Relaxed surfaces of MnSc2S2Se2 (Imma)

Miller indices refer to the conventional cell with roughly a = 7.7 Å, b = 7.7 Å, c = 10.9 Å. A slab's termination, or an adsorbate's site, needn't be the most stable one. Unless it was free, the lattice is the bulk crystal's, which may come from another functional.

A (110) slab (8 Mn, 16 S, 16 Sc and 16 Se atoms), relaxed in r2SCAN:
56
Lattice="10.8126 0 0 0 10.8708 0 0 0 25.7708" pbc="T T F"
Se 5.296 2.698 8.507
Se 0.022 8.271 8.503
Se 5.612 7.935 8.676
Se 0.035 2.669 8.821
S 2.927 5.308 8.785
S 8.213 10.63 8.785
Sc 10.666 0.001 9.023
S 2.445 0.261 8.973
Sc 5.438 5.252 9.014
S 7.991 5.557 9.002
Sc 2.695 2.851 9.091
Sc 8.283 8.112 9.078
Mn 3.97 9.506 9.435
Mn 6.917 1.403 9.925
Mn 1.516 6.845 9.931
Sc 10.72 2.784 11.421
Sc 8.154 5.37 11.43
S 2.877 8.329 11.408
Se 5.329 10.78 11.434
Se 0.016 5.453 11.549
Se 10.774 0.098 11.628
S 2.497 2.636 11.576
S 8.162 2.794 11.583
Se 5.485 5.416 11.617
S 8.028 7.956 11.559
Sc 5.483 8.064 11.596
Sc 2.6 0.095 11.657
Mn 3.817 4.082 12.887
Mn 9.223 9.492 12.887
Se 5.368 2.605 14.146
Sc 8.006 2.608 14.117
S 7.903 0.067 14.198
Sc 0.077 5.51 14.178
S 2.622 5.619 14.215
Se 5.422 8.121 14.225
Se 0.078 8.159 14.156
S 2.756 10.78 14.191
Se 10.736 2.793 14.34
Sc 2.748 8.205 14.344
S 8.283 5.245 14.365
Sc 5.313 10.79 14.352
Mn 1.51 1.301 15.849
Mn 6.923 6.73 15.842
Mn 9.378 4.066 16.339
Sc 2.876 5.462 16.696
Sc 8.101 10.723 16.683
S 7.851 2.442 16.801
Sc 5.26 2.702 16.751
S 2.585 8.017 16.772
Sc 0.032 8.323 16.76
Se 5.441 0.034 16.953
S 2.807 2.943 16.989
S 8.333 8.266 16.989
Se 0.205 5.639 17.098
Se 10.702 0.006 17.267
Se 5.429 5.303 17.27

A (110) slab (8 Mn, 16 S, 16 Sc and 16 Se atoms), relaxed in r2SCAN with the first 28 atoms held:
56
Lattice="10.8126 0 0 0 10.8708 0 0 0 24.5278" pbc="T T F"
S 8.225 5.32 10.168
S 2.818 10.755 10.168
Sc 5.406 0 10.284
Se 5.413 2.688 10.313
Sc 8.109 2.718 10.284
Se 10.806 2.747 10.254
Sc 0 5.435 10.284
Se 0.007 8.124 10.313
Sc 2.703 8.153 10.284
Se 5.399 8.183 10.254
S 7.994 0.116 10.399
S 2.588 5.551 10.399
Mn 1.593 1.358 11.642
Mn 6.999 6.793 11.642
S 7.994 2.6 12.885
S 2.588 8.035 12.885
Se 5.413 0.028 12.972
Sc 5.406 2.716 13.001
Sc 2.703 5.434 13.001
Se 5.399 5.404 13.031
Se 0.007 5.463 12.972
Sc 0 8.151 13.001
Se 10.806 10.839 13.031
Sc 8.109 10.869 13.001
S 2.818 2.832 13.117
S 8.225 8.267 13.117
Mn 9.22 4.074 14.36
Mn 3.813 9.509 14.36
Se 0.035 0.053 7.292
Se 5.441 5.488 7.292
S 2.516 2.52 7.483
S 7.922 7.955 7.483
Sc 10.808 2.682 7.666
Sc 8.082 5.421 7.704
Se 10.777 5.378 7.663
Sc 5.401 8.118 7.666
Se 5.371 10.813 7.663
Sc 2.676 10.856 7.704
S 8.252 2.86 7.805
S 2.846 8.296 7.805
Mn 3.825 4.128 8.621
Mn 9.231 9.563 8.621
Sc 2.698 2.703 15.529
Sc 8.104 8.138 15.529
Sc 0.1 0.137 15.553
Mn 5.969 0.289 15.586
Sc 5.507 5.572 15.553
Mn 0.563 5.725 15.586
S 2.9 5.312 15.685
S 8.306 10.748 15.685
S 2.588 0.192 15.832
S 7.994 5.628 15.832
Se 5.368 2.77 15.864
Se 10.775 8.206 15.864
Se 0.06 2.904 16.007
Se 5.466 8.339 16.007

A (001) slab (8 Mn, 16 S, 16 Sc and 16 Se atoms), relaxed in r2SCAN with the first 26 atoms held:
56
Lattice="7.6895 0 0 0 15.3683 0 0 0 25.7126" pbc="T T F"
Sc 0 0 11.263
Se 1.881 1.921 11.256
Se 5.809 1.921 11.256
Sc 0 3.842 11.263
Se 1.881 5.763 11.27
Se 5.809 5.763 11.27
Sc 0 7.684 11.263
Se 1.881 9.605 11.256
Se 5.809 9.605 11.256
Sc 0 11.526 11.263
Se 1.881 13.447 11.27
Se 5.809 13.447 11.27
Mn 3.845 1.921 12.856
Mn 3.845 9.605 12.856
S 0 4.006 13.851
S 0 7.52 13.851
S 0 11.69 13.851
S 0 15.205 13.851
Sc 1.922 5.763 13.966
Sc 5.767 5.763 13.966
Sc 1.922 13.447 13.966
Sc 5.767 13.447 13.966
S 3.845 4.006 14.082
S 3.845 7.52 14.082
S 3.845 11.69 14.082
S 3.845 15.205 14.082
S 3.718 3.735 8.338
S 3.755 7.819 8.339
S 3.832 0.237 8.367
S 3.845 11.298 8.367
S 0.022 3.726 8.632
S 0.05 7.802 8.636
S 7.628 0.345 8.684
Sc 1.94 1.878 8.695
Sc 5.648 1.919 8.698
Mn 1.241 5.749 8.708
Sc 5.657 9.615 8.693
Sc 1.96 9.652 8.694
S 7.644 11.189 8.703
Mn 4.037 5.772 9.509
Mn 3.853 13.454 9.509
Mn 7.686 9.415 15.21
Mn 0.003 1.928 15.298
Sc 3.846 0.205 16.515
Sc 3.842 3.903 16.534
Sc 3.841 7.662 16.516
Sc 3.844 11.511 16.51
Se 1.988 5.839 16.631
Mn 0.005 11.909 16.604
Se 5.683 5.84 16.653
Se 2.005 13.473 16.726
Se 5.687 13.468 16.729
Se 2.013 1.981 16.849
Se 5.676 1.985 16.842
Se 1.909 9.741 16.864
Se 5.767 9.732 16.856

A (121) slab (16 Mn, 32 S, 32 Sc and 32 Se atoms), relaxed in r2SCAN with the first 38 atoms held:
112
Lattice="13.2681 0 0 -4.3552 14.701 0 0 0 27.917" pbc="T T F"
Mn 5.755 5.559 12.047
Mn 3.577 12.91 12.047
S 4.337 1.307 12.209
S 2.16 8.657 12.209
Se 3.312 4.985 12.399
Se 9.958 4.978 12.403
Se 1.135 12.336 12.399
Se 7.78 12.329 12.403
S 10.971 1.478 12.488
S 8.794 8.829 12.488
Sc -1.089 3.675 13.202
Sc -3.266 11.026 13.202
S 0.119 5.872 13.916
S -2.058 13.223 13.916
Se 1.133 2.372 14.001
Se 7.778 2.365 14.005
Se -1.045 9.723 14.001
Se 5.6 9.716 14.005
S 6.753 6.044 14.195
S 4.576 13.394 14.195
Mn 5.336 1.791 14.357
Mn 3.158 9.142 14.357
Sc 9.951 1.004 14.84
Sc 2.228 4.679 14.84
Sc 8.862 4.679 14.84
Sc 7.773 8.355 14.84
Sc 0.051 12.03 14.84
Sc 6.685 12.03 14.84
Mn 1.298 0.217 15.322
Mn -0.879 7.568 15.322
S 10.971 3.315 15.484
S 8.794 10.666 15.484
Se 3.324 6.987 15.678
Se 9.947 6.993 15.674
Se 1.146 14.337 15.678
Se 7.769 14.344 15.674
S 4.337 3.486 15.763
S 2.16 10.837 15.763
Se -0.893 5.901 7.104
Se -3.071 13.252 7.104
Se 5.836 5.743 7.157
Se 3.658 13.093 7.157
S 6.85 2.031 7.738
S 4.672 9.382 7.738
Sc 2.333 0.329 8.427
Sc 8.826 0.583 8.436
Sc 0.155 7.68 8.427
Sc 6.649 7.934 8.436
Sc 7.667 4.32 8.488
Sc 5.489 11.671 8.488
Mn 3.935 5.187 8.57
Mn 1.757 12.538 8.57
S 8.739 6.592 8.942
S 6.561 13.943 8.942
Se 3.213 2.82 8.958
Se 1.036 10.17 8.958
Se 9.969 3.003 9.056
Se 7.792 10.354 9.056
Mn 11.829 4.759 9.181
Mn 9.651 12.109 9.181
S 2.261 6.731 9.267
S 0.083 14.082 9.267
Sc 5.551 1.663 9.847
Sc 3.373 9.013 9.847
Se 1.099 0.265 10.697
S 6.674 3.826 10.714
Se -1.079 7.616 10.697
S 4.497 11.176 10.714
Se 7.724 0.353 10.771
Se 5.547 7.704 10.771
S 0.122 4.049 10.917
S -2.056 11.399 10.917
Mn 9.652 7.12 11.038
Mn 7.474 14.47 11.038
Sc 2.216 2.652 11.567
Sc 8.907 2.677 11.594
Sc 0.038 10.003 11.567
Sc 6.729 10.027 11.594
Sc 1.152 6.325 11.668
Sc -1.025 13.675 11.668
Sc 5.52 5.601 16.583
Sc 3.343 12.951 16.583
S 8.93 0.474 17.146
S 6.753 7.824 17.146
Se 7.828 4.406 17.346
Se 1.092 4.463 17.274
Se -1.086 11.814 17.274
Se 5.65 11.757 17.346
S 2.376 0.749 17.354
S 0.198 8.1 17.354
Mn 7.25 2.004 17.795
Mn 11.876 3.95 17.767
Mn 5.072 9.354 17.795
Mn 9.698 11.301 17.767
Sc 2.359 6.74 18.058
Sc 8.97 6.773 18.079
Sc 0.181 14.09 18.058
Sc 6.792 14.123 18.079
Sc 3.273 3.038 18.363
Sc 1.096 10.389 18.363
S 4.301 5.357 18.74
S 2.123 12.708 18.74
Se 11.676 1.777 19.057
S 10.989 5.783 19.09
Se 9.498 9.128 19.057
S 8.812 13.133 19.09
Se 5.371 1.575 19.235
Se 3.194 8.925 19.235
Sc 0.781 0.812 19.28
Sc -1.396 8.163 19.28
S 2.076 2.431 20.376
S -0.101 9.782 20.376

A (001) slab (8 Mn, 16 S, 16 Sc and 16 Se atoms), relaxed in r2SCAN:
56
Lattice="7.6842 0 0 0 15.379 0 0 0 25.7264" pbc="T T F"
Se 1.921 9.706 7.355
Se 1.921 13.363 7.355
Se 5.763 9.692 7.494
Se 5.763 13.377 7.494
Sc 3.855 11.534 7.728
Sc 7.672 11.534 7.728
Mn 1.921 8.339 9.365
Mn 1.921 14.729 9.365
S 4.035 3.845 10.026
S 7.492 3.845 10.026
Sc 5.763 9.523 10.093
Sc 5.763 13.545 10.093
S 4.05 11.534 10.199
S 7.476 11.534 10.199
S 4.022 0.097 10.259
S 7.504 0.097 10.259
S 4.022 7.593 10.259
S 7.504 7.593 10.259
Sc 5.763 2.086 10.379
Sc 5.763 5.604 10.379
Mn 1.921 3.845 11.231
Mn 1.921 11.534 11.199
Se 1.921 9.557 12.744
Se 1.921 13.511 12.744
Se 5.763 9.56 12.841
Se 5.763 13.509 12.841
Sc 0 0 12.863
Sc 3.842 0 12.863
Se 1.921 1.87 12.885
Se 1.921 5.819 12.885
Sc 0 7.689 12.863
Sc 3.842 7.689 12.863
Se 5.763 1.868 12.982
Se 5.763 5.822 12.982
Mn 5.763 3.845 14.528
Mn 5.763 11.534 14.495
Sc 1.921 9.775 15.347
Sc 1.921 13.293 15.347
S 0.208 3.845 15.528
S 3.634 3.845 15.528
S 0.18 7.786 15.467
S 3.662 7.786 15.467
S 0.18 15.282 15.467
S 3.662 15.282 15.467
Sc 1.921 1.834 15.633
Sc 1.921 5.856 15.633
S 0.193 11.534 15.7
S 3.65 11.534 15.7
Mn 5.763 0.65 16.361
Mn 5.763 7.04 16.361
Sc 0.012 3.845 17.998
Sc 3.83 3.845 17.998
Se 1.921 2.002 18.233
Se 1.921 5.687 18.233
Se 5.763 2.016 18.371
Se 5.763 5.673 18.371
